Relaxed crystal structures

LiCrS2 (Pnnm), relaxed in r2SCAN+rVV10:
{"group": "Pnnm", "cell": {"a": 5.734, "b": 5.95, "c": 3.469}, "sites": [["Cr", "2a", 0, 0, 0], ["Li", "2d", 0.5, 0, 0], ["S", "4g", 0.2659, 0.3333, 0]]}

ZnCrS2 (I212121), relaxed in r2SCAN+rVV10:
{"group": "I2_12_12_1", "cell": {"a": 5.224, "b": 5.696, "c": 10.656}, "sites": [["Zn", "4c", 0, 0.25, 0.1313], ["Cr", "4c", 0, 0.25, 0.6143], ["S", "4a", 0.7426, 0, 0.25], ["S", "4b", 0.25, 0.0197, 0]]}

Zn3CrS4 (I222), relaxed in r2SCAN+rVV10:
{"group": "I222", "cell": {"a": 5.01, "b": 5.599, "c": 11.177}, "sites": [["Zn", "2a", 0, 0, 0], ["Zn", "4j", 0, 0.5, 0.2414], ["Cr", "2c", 0, 0, 0.5], ["S", "8k", 0.2428, 0.2608, 0.6278]]}

Cr2VS4 (C2/m), relaxed in r2SCAN+rVV10:
{"group": "I2/m", "cell": {"a": 6.018, "b": 3.398, "c": 11.307, "beta": 90.68}, "sites": [["V", "2a", 0, 0, 0], ["Cr", "4i", 0.9842, 0, 0.2568], ["S", "4i", 0.3345, 0, 0.3664], ["S", "4i", 0.3291, 0, 0.8733]]}

Tl3CrS4 (I-43m), relaxed in r2SCAN+rVV10:
{"group": "I-43m", "cell": {"a": 7.435}, "sites": [["Tl", "6b", 0, 0.5, 0.5], ["Cr", "2a", 0, 0, 0], ["S", "8c", 0.1655, 0.1655, 0.1655]]}

K3CrS4 (Fmm2), relaxed in r2SCAN+rVV10:
{"group": "Fmm2", "cell": {"a": 9.655, "b": 11.615, "c": 7.651}, "sites": [["K", "4a", 0, 0, 0], ["K", "8b", 0.25, 0.25, 0.076], ["Cr", "4a", 0, 0, 0.4962], ["S", "8c", 0, 0.1552, 0.3423], ["S", "8d", 0.1765, 0, 0.6596]]}

TlCrS2 (P-3m1), relaxed in r2SCAN+rVV10:
{"group": "P-3m1", "cell": {"a": 3.574, "c": 7.417}, "sites": [["Cr", "1a", 0, 0, 0], ["Tl", "1b", 0, 0, 0.5], ["S", "2d", "1/3", "2/3", 0.1725]]}

InCrS2 (R3m), relaxed in r2SCAN+rVV10:
{"group": "R3m", "cell": {"a": 3.532, "c": 21.846}, "sites": [["Cr", "3a", 0, 0, 0], ["In", "3a", 0, 0, 0.1668], ["S", "3a", 0, 0, 0.3934], ["S", "3a", 0, 0, 0.6074]]}

PbCr2S4 (P2/m), relaxed in r2SCAN+rVV10:
{"group": "P2/m", "cell": {"a": 6.068, "b": 3.599, "c": 6.971, "beta": 106.57}, "sites": [["Pb", "1a", 0, 0, 0], ["Cr", "1f", 0, 0.5, 0.5], ["Cr", "1g", 0.5, 0, 0.5], ["S", "2m", 0.7696, 0, 0.3066], ["S", "2n", 0.2728, 0.5, 0.3057]]}

Cr2GeS4 (P2/m), relaxed in r2SCAN+rVV10:
{"group": "P2/m", "cell": {"a": 6.037, "b": 3.534, "c": 6.299, "beta": 107.93}, "sites": [["Cr", "1a", 0, 0, 0], ["Cr", "1e", 0.5, 0.5, 0], ["Ge", "1f", 0, 0.5, 0.5], ["S", "2m", 0.2585, 0, 0.7756], ["S", "2n", 0.2348, 0.5, 0.2193]]}
